Relaxed structures: Zn on CdSe(0001)

The contact is strained to fit the semiconductor's face, in one or more orientations, and the learned potential PET-MAD chose the terminations. DFT then relaxed each cell, with the semiconductor's middle held.

A periodic cell with two interfaces (Cd21Se25Zn49), relaxed in r2SCAN:
95
Lattice="0 7.5277 0 -6.5192 -3.7639 0 -0.9928 -4.0313 41.8937" pbc="T T T"
Se -6.519 -1.255 1.332
Se -2.173 -1.255 1.332
Se -4.346 2.509 1.332
Cd -6.519 -3.764 2.212
Cd -4.346 0 2.212
Cd -2.173 3.764 2.212
Se -6.519 -3.764 4.877
Se -4.346 0 4.877
Se -2.173 3.764 4.877
Cd -6.519 -1.255 5.757
Cd -2.173 -1.255 5.757
Cd -4.346 2.509 5.757
Se -6.482 -1.284 8.415
Se -2.219 -1.24 8.421
Se -4.366 2.522 8.428
Cd -2.163 3.77 9.225
Cd -6.538 -3.785 9.373
Cd -4.366 0.018 9.404
Se -4.407 -2.552 11.7
Se -1.146 3.151 11.776
Se -0.956 -0.569 11.937
Se -4.332 0.969 12.001
Zn -3.383 3.049 12.659
Zn -6.535 1.228 12.919
Zn -6.479 -2.433 13.02
Zn -3.136 -0.904 12.966
Zn -1.455 3.363 14.547
Zn -3.723 -2.855 14.777
Zn -1.531 -1.654 15.189
Zn -3.662 2.161 15.256
Zn -5.863 -1.604 15.379
Zn -1.509 0.923 15.446
Zn -5.795 -4.112 15.528
Zn -3.663 -0.363 15.536
Zn -5.887 0.878 15.535
Zn -0.785 -0.529 17.607
Zn -2.963 -1.821 17.68
Zn -5.115 -0.523 17.719
Zn -0.768 1.974 17.817
Zn -2.913 3.241 17.829
Zn -5.099 1.991 17.863
Zn -0.774 4.486 18.262
Zn -5.109 -3.041 18.385
Zn -2.939 0.688 18.403
Zn -1.768 -1.198 20.07
Zn -6.098 -1.219 20.214
Zn -3.95 2.561 20.292
Zn -6.149 1.299 20.709
Zn -1.781 1.299 20.788
Zn -6.139 -3.736 20.912
Zn -3.94 -2.469 20.869
Zn -3.953 -0.003 20.946
Zn -1.785 3.795 20.985
Zn -4.798 1.663 23.044
Zn -6.971 -2.108 23.096
Zn -2.622 -2.091 23.127
Zn -6.96 0.394 23.22
Zn -2.627 0.39 23.241
Zn -4.805 -3.376 23.251
Zn -6.992 -4.658 23.668
Zn -4.826 -0.891 23.715
Zn -2.655 2.869 23.666
Zn -3.378 -2.993 25.709
Zn -5.55 0.77 25.775
Zn -1.203 0.762 25.772
Zn -1.185 3.27 25.813
Zn -5.539 -4.26 25.867
Zn -3.356 -0.5 25.869
Zn -5.565 -1.777 26.574
Zn -1.221 -1.772 26.578
Zn -3.394 1.991 26.573
Se -5.312 -1.536 29.048
Se -3.139 2.231 29.048
Se -0.968 -1.541 29.059
Cd -5.308 -4.044 29.943
Cd -3.132 -0.276 29.941
Cd -0.959 3.483 29.948
Se -5.34 -4.039 32.604
Se -3.167 -0.275 32.603
Se -0.994 3.487 32.608
Cd -5.34 -1.529 33.477
Cd -0.996 -1.528 33.475
Cd -3.169 2.234 33.476
Se -5.339 -1.522 36.137
Se -0.993 -1.522 36.137
Se -3.166 2.242 36.137
Cd -5.339 -4.031 37.017
Cd -3.166 -0.267 37.017
Cd -0.993 3.496 37.017
Se -5.339 -4.031 39.682
Se -3.166 -0.267 39.682
Se -0.993 3.496 39.682
Cd -5.339 -1.522 40.561
Cd -0.993 -1.522 40.561
Cd -3.166 2.242 40.561

A periodic cell with two interfaces (Cd49Se57Zn107), relaxed in r2SCAN:
213
Lattice="-2.1731 11.2916 0 -8.6923 -7.5277 0 -5.4101 0.7518 40.9399" pbc="T T T"
Se -8.692 -5.019 1.332
Se -6.519 -1.255 1.332
Se -2.173 -1.255 1.332
Se -8.692 2.509 1.332
Se -4.346 2.509 1.332
Se -6.519 6.273 1.332
Se -2.173 6.273 1.332
Cd -6.519 -3.764 2.212
Cd -8.692 0 2.212
Cd -4.346 0 2.212
Cd -10.865 3.764 2.212
Cd -6.519 3.764 2.212
Cd -2.173 3.764 2.212
Cd -4.346 7.528 2.212
Se -6.519 -3.764 4.877
Se -8.692 0 4.877
Se -4.346 0 4.877
Se -10.865 3.764 4.877
Se -6.519 3.764 4.877
Se -2.173 3.764 4.877
Se -4.346 7.528 4.877
Cd -8.692 -5.019 5.757
Cd -6.519 -1.255 5.757
Cd -8.692 2.509 5.757
Cd -4.346 2.509 5.757
Cd -6.519 6.273 5.757
Cd -2.173 6.273 5.757
Cd -4.346 10.037 5.757
Se -8.672 -5.131 8.421
Se -10.766 -1.345 8.428
Se -6.551 -1.239 8.404
Se -4.347 2.487 8.395
Se -8.686 2.589 8.431
Se -4.314 9.943 8.424
Se -6.593 6.35 8.496
Cd -4.318 -0.052 9.196
Cd -8.677 0.083 9.285
Cd -2.136 3.645 9.291
Cd -6.492 3.824 9.3
Cd -4.29 7.415 9.285
Cd -6.657 -3.721 9.408
Cd -10.871 3.699 9.52
Se -9.256 4.989 11.762
Se -3.618 6.579 11.805
Se -10.637 -4.523 11.932
Se -7.279 -2.664 11.931
Se -4.598 -0.023 11.874
Se -8.722 0.887 11.926
Se -5.797 3.59 11.897
Se -11.973 2.895 11.988
Zn -6.437 1.368 12.494
Zn -5.096 -2.171 12.935
Zn -5.78 7.155 12.92
Zn -8.376 -4.6 12.978
Zn -2.555 0.863 12.962
Zn -9.75 2.941 13.045
Zn -3.697 4.351 12.971
Zn -7.239 5.24 12.98
Zn -8.647 -1.12 13.276
Zn -3.63 8.456 13.304
Zn -5.634 8.857 14.959
Zn -6.783 6.398 15.214
Zn -9.816 -5.28 15.253
Zn -8.71 -2.89 15.302
Zn -10.214 -0.679 15.324
Zn -4.928 -0.308 15.264
Zn -6.369 1.857 15.329
Zn -3.747 2.05 15.318
Zn -5.229 4.203 15.312
Zn -11.329 -3.056 15.366
Zn -9.006 1.682 15.364
Zn -9.378 6.238 15.362
Zn -4.149 6.639 15.431
Zn -4.456 11.179 15.441
Zn -6.07 -2.681 15.475
Zn -7.51 -0.466 15.549
Zn -10.495 3.851 15.482
Zn -7.858 4.023 15.452
Zn -11.64 1.506 15.611
Zn -9.942 -3.738 17.635
Zn -6.818 7.935 17.62
Zn -11.078 -6.131 17.735
Zn -7.302 -3.552 17.709
Zn -11.437 -1.582 17.697
Zn -10.252 0.794 17.742
Zn -5.008 1.195 17.695
Zn -6.487 3.371 17.726
Zn -3.862 3.576 17.718
Zn -10.629 5.389 17.695
Zn -7.973 5.568 17.709
Zn -5.38 5.748 17.657
Zn -5.71 10.285 17.689
Zn -8.798 -1.377 17.753
Zn -6.145 -1.188 17.772
Zn -7.608 1.008 17.761
Zn -11.775 2.999 17.752
Zn -9.11 3.177 17.791
Zn -4.229 8.116 17.791
Zn -9.831 -5.233 19.984
Zn -8.688 -2.899 19.987
Zn -10.171 -0.735 20.011
Zn -4.911 -0.316 20.017
Zn -11.671 1.467 20.029
Zn -9.014 1.655 20.022
Zn -3.746 2.072 19.973
Zn -10.5 3.844 20.015
Zn -5.245 4.256 19.969
Zn -9.368 6.222 19.978
Zn -6.74 6.438 20.004
Zn -4.099 6.614 20.039
Zn -5.599 8.793 20.023
Zn -11.302 -3.086 20.057
Zn -7.53 -0.521 20.078
Zn -6.402 1.885 20.067
Zn -13.172 3.638 20.065
Zn -7.867 4.045 20.075
Zn -8.204 8.608 20.072
Zn -11.055 -6.123 22.248
Zn -10.643 5.358 22.249
Zn -11.409 -1.576 22.342
Zn -10.309 0.802 22.3
Zn -4.964 1.217 22.255
Zn -11.756 3.005 22.258
Zn -3.882 3.569 22.317
Zn -7.995 5.582 22.331
Zn -5.347 5.742 22.307
Zn -9.475 7.703 22.273
Zn -8.759 -1.389 22.37
Zn -6.174 -1.155 22.378
Zn -12.889 0.588 22.408
Zn -7.641 0.974 22.394
Zn -6.506 3.387 22.424
Zn -6.84 7.926 22.38
Zn -9.102 3.165 22.482
Zn -5.705 10.291 22.571
Zn -9.949 -3.738 22.744
Zn -12.005 -5.497 24.641
Zn -11.935 4.546 24.629
Zn -11.933 1.988 24.715
Zn -9.73 5.848 24.679
Zn -11.976 -2.958 24.788
Zn -7.648 -2.917 24.83
Zn -5.481 0.722 24.809
Zn -7.597 4.524 24.831
Zn -5.441 8.318 24.807
Zn -9.827 -1.729 24.886
Zn -7.616 2.069 24.887
Zn -7.574 9.532 24.91
Zn -9.738 0.805 24.966
Zn -5.453 5.799 25.147
Zn -9.804 -4.319 25.613
Zn -11.95 -0.461 25.582
Zn -7.605 -0.474 25.602
Zn -5.401 3.24 25.588
Zn -14.052 3.335 25.604
Zn -9.838 3.348 25.609
Zn -7.645 7.043 25.578
Se -9.768 -4.253 28.079
Se -11.942 -0.466 28.101
Se -7.598 -0.478 28.116
Se -14.1 3.297 28.084
Se -9.776 3.297 28.095
Se -5.406 3.273 28.098
Se -7.603 7.046 28.094
Cd -11.937 -2.978 28.976
Cd -9.767 0.785 28.995
Cd -5.416 0.767 28.99
Cd -11.937 4.539 29.002
Cd -7.583 4.533 28.974
Cd -9.768 8.302 28.985
Cd -5.429 8.307 28.972
Se -11.925 -3.003 31.643
Se -14.105 0.76 31.64
Se -7.575 4.521 31.642
Se -9.757 8.284 31.649
Se -9.756 0.762 31.657
Se -5.406 0.757 31.653
Se -11.927 4.525 31.661
Cd -11.932 -0.494 32.518
Cd -7.582 -0.498 32.519
Cd -14.1 3.264 32.522
Cd -9.748 3.273 32.521
Cd -5.403 3.268 32.519
Cd -11.93 7.035 32.524
Cd -7.582 7.029 32.518
Se -11.929 -0.503 35.183
Se -7.583 -0.503 35.183
Se -14.102 3.261 35.183
Se -9.756 3.261 35.183
Se -5.41 3.261 35.183
Se -11.929 7.025 35.183
Se -7.583 7.025 35.183
Cd -11.929 -3.012 36.063
Cd -14.102 0.752 36.063
Cd -9.756 0.752 36.063
Cd -5.41 0.752 36.063
Cd -11.929 4.516 36.063
Cd -7.583 4.516 36.063
Cd -9.756 8.28 36.063
Se -11.929 -3.012 38.728
Se -14.102 0.752 38.728
Se -9.756 0.752 38.728
Se -5.41 0.752 38.728
Se -11.929 4.516 38.728
Se -7.583 4.516 38.728
Se -9.756 8.28 38.728
Cd -14.102 -4.267 39.608
Cd -11.929 -0.503 39.608
Cd -7.583 -0.503 39.608
Cd -14.102 3.261 39.608
Cd -9.756 3.261 39.608
Cd -11.929 7.025 39.608
Cd -7.583 7.025 39.608

A periodic cell with two interfaces (Cd49Se57Zn105), relaxed in r2SCAN:
211
Lattice="-2.1731 11.2916 0 -8.6923 -7.5277 0 -1.7118 -7.8299 40.6786" pbc="T T T"
Se -8.692 -5.019 1.332
Se -6.519 -1.255 1.332
Se -2.173 -1.255 1.332
Se -8.692 2.509 1.332
Se -4.346 2.509 1.332
Se -6.519 6.273 1.332
Se -2.173 6.273 1.332
Cd -8.692 -7.528 2.212
Cd -6.519 -3.764 2.212
Cd -8.692 0 2.212
Cd -4.346 0 2.212
Cd -6.519 3.764 2.212
Cd -2.173 3.764 2.212
Cd -4.346 7.528 2.212
Se -8.692 -7.528 4.877
Se -6.519 -3.764 4.877
Se -8.692 0 4.877
Se -4.346 0 4.877
Se -6.519 3.764 4.877
Se -2.173 3.764 4.877
Se -4.346 7.528 4.877
Cd -8.692 -5.019 5.757
Cd -6.519 -1.255 5.757
Cd -2.173 -1.255 5.757
Cd -8.692 2.509 5.757
Cd -4.346 2.509 5.757
Cd -6.519 6.273 5.757
Cd -2.173 6.273 5.757
Se -4.37 -4.926 8.405
Se -2.076 -1.286 8.399
Se -6.469 -1.167 8.434
Se -8.637 2.424 8.434
Se -4.452 2.502 8.433
Se -2.238 6.205 8.403
Se -8.69 -5.022 8.49
Cd -8.747 -0.105 9.288
Cd -4.219 -0.001 9.282
Cd -2.261 3.705 9.346
Cd -6.585 3.868 9.296
Cd -8.603 -7.581 9.359
Cd -6.522 -3.66 9.35
Cd -4.344 7.523 9.372
Se -9.247 -0.957 11.85
Se -3.18 -0.039 11.83
Se -8.161 -8.577 11.91
Se -5.851 -2.784 11.916
Se -3.339 3.838 11.898
Se -7.057 4.756 11.859
Se -8.688 -5.017 12.038
Se -4.328 7.521 12.046
Zn -6.417 -4.937 12.933
Zn -9.897 -3.082 12.938
Zn -9.744 -7.031 12.963
Zn -3.729 -2.13 12.978
Zn -10.814 0.552 12.983
Zn -4.963 5.342 12.984
Zn -7.2 -1.161 13.131
Zn -4.087 1.829 13.069
Zn -8.22 3.01 13.084
Zn -6.501 1.257 13.324
Zn -8.671 -5.06 14.709
Zn -4.216 -6.019 15.332
Zn -5.564 -1.683 15.31
Zn -3.026 -0.914 15.325
Zn -10.077 -0.735 15.311
Zn -9.472 1.847 15.305
Zn -4.47 3.452 15.296
Zn -6.777 -6.812 15.425
Zn -3.65 -3.474 15.379
Zn -10.597 -3.307 15.449
Zn -1.103 -2.681 15.379
Zn -8.119 -2.532 15.4
Zn -4.954 0.884 15.408
Zn -2.435 1.686 15.378
Zn -7.013 2.718 15.442
Zn -3.873 6.018 15.376
Zn -9.236 -7.623 15.453
Zn -6.182 -4.274 15.458
Zn -7.55 0.047 15.459
Zn -7.742 -7.967 17.7
Zn -5.233 -7.172 17.689
Zn -9.68 -6.189 17.748
Zn -4.656 -4.596 17.706
Zn -2.128 -3.818 17.659
Zn -9.118 -3.626 17.711
Zn -6.61 -2.823 17.697
Zn -11.069 -1.841 17.71
Zn -1.56 -1.239 17.716
Zn -8.559 -1.048 17.703
Zn -6.032 -0.247 17.69
Zn -3.494 0.544 17.657
Zn -10.498 0.741 17.739
Zn -7.993 1.55 17.697
Zn -5.45 2.326 17.702
Zn -2.93 3.114 17.7
Zn -4.891 4.909 17.733
Zn -7.182 -5.387 17.763
Zn -4.075 -2.026 17.76
Zn -7.299 -9.425 19.984
Zn -9.237 -7.636 20.048
Zn -6.73 -6.854 20.024
Zn -4.216 -6.063 19.971
Zn -8.668 -5.071 19.977
Zn -3.64 -3.47 20.028
Zn -10.604 -3.284 20.038
Zn -1.122 -2.684 20.002
Zn -8.104 -2.481 20.038
Zn -5.579 -1.693 19.969
Zn -3.062 -0.91 20.023
Zn -10.033 -0.709 19.996
Zn -7.524 0.08 20.021
Zn -5.01 0.879 20.011
Zn -2.495 1.666 20.016
Zn -6.942 2.652 20.045
Zn -4.437 3.44 19.971
Zn -3.87 6.023 20.038
Zn -6.144 -4.285 20.082
Zn -5.23 -7.188 22.298
Zn -4.646 -4.605 22.329
Zn -2.132 -3.805 22.286
Zn -9.09 -3.62 22.328
Zn -6.563 -2.808 22.271
Zn -11.055 -1.822 22.298
Zn -1.581 -1.223 22.312
Zn -6.024 -0.248 22.343
Zn -3.505 0.553 22.257
Zn -7.987 1.532 22.302
Zn -2.952 3.114 22.313
Zn -8.305 -10.524 22.407
Zn -7.735 -7.993 22.354
Zn -9.709 -6.17 22.427
Zn -4.87 4.909 22.378
Zn -7.144 -5.38 22.463
Zn -8.512 -1.068 22.51
Zn -5.503 2.32 22.54
Zn -4.047 -1.969 22.652
Zn -9.89 -10.225 24.687
Zn -9.295 -7.645 24.717
Zn -6.713 -6.927 24.721
Zn -4.206 -6.127 24.687
Zn -8.641 -5.02 24.678
Zn -3.665 -3.579 24.736
Zn -10.586 -3.241 24.715
Zn -10.083 -0.674 24.677
Zn -4.356 3.459 24.679
Zn -5.672 -1.772 24.764
Zn -7.54 0.162 24.765
Zn -4.924 0.836 24.77
Zn -7.368 -9.394 25.32
Zn -6.163 -4.367 25.334
Zn -8.128 -2.432 25.343
Zn -3.103 -0.957 25.309
Zn -2.417 1.701 25.346
Zn -6.882 2.632 25.314
Zn -1.696 -5.274 25.357
Se -8.16 -9.115 27.81
Se -10.475 -5.361 27.832
Se -6.081 -5.223 27.809
Se -8.231 -1.619 27.804
Se -3.824 -1.52 27.765
Se -6.116 2.259 27.781
Se -1.717 -5.314 27.874
Cd -6.051 -0.29 28.611
Cd -10.349 -7.854 28.742
Cd -6.071 -7.757 28.736
Cd -3.891 -4.018 28.712
Cd -10.373 -0.316 28.719
Cd -3.924 3.452 28.725
Cd -8.289 -4.096 28.757
Se -6.057 -0.294 31.312
Se -8.222 -11.596 31.391
Se -10.393 -7.838 31.403
Se -6.057 -7.804 31.399
Se -8.251 -4.066 31.415
Se -3.885 -4.045 31.385
Se -3.902 3.466 31.395
Cd -1.714 -5.311 32.25
Cd -8.21 -1.543 32.246
Cd -3.901 -1.536 32.247
Cd -6.068 2.195 32.246
Cd -8.216 -9.087 32.254
Cd -10.426 -5.325 32.254
Cd -6.056 -5.296 32.255
Se -10.404 -12.848 34.922
Se -8.231 -9.085 34.922
Se -10.404 -5.321 34.922
Se -6.058 -5.321 34.922
Se -8.231 -1.557 34.922
Se -3.885 -1.557 34.922
Se -6.058 2.207 34.922
Cd -8.231 -11.594 35.802
Cd -10.404 -7.83 35.802
Cd -6.058 -7.83 35.802
Cd -8.231 -4.066 35.802
Cd -3.885 -4.066 35.802
Cd -6.058 -0.302 35.802
Cd -3.885 3.462 35.802
Se -8.231 -11.594 38.467
Se -10.404 -7.83 38.467
Se -6.058 -7.83 38.467
Se -8.231 -4.066 38.467
Se -3.885 -4.066 38.467
Se -6.058 -0.302 38.467
Se -3.885 3.462 38.467
Cd -10.404 -12.848 39.346
Cd -8.231 -9.085 39.346
Cd -3.885 -9.085 39.346
Cd -10.404 -5.321 39.346
Cd -6.058 -5.321 39.346
Cd -8.231 -1.557 39.346
Cd -3.885 -1.557 39.346
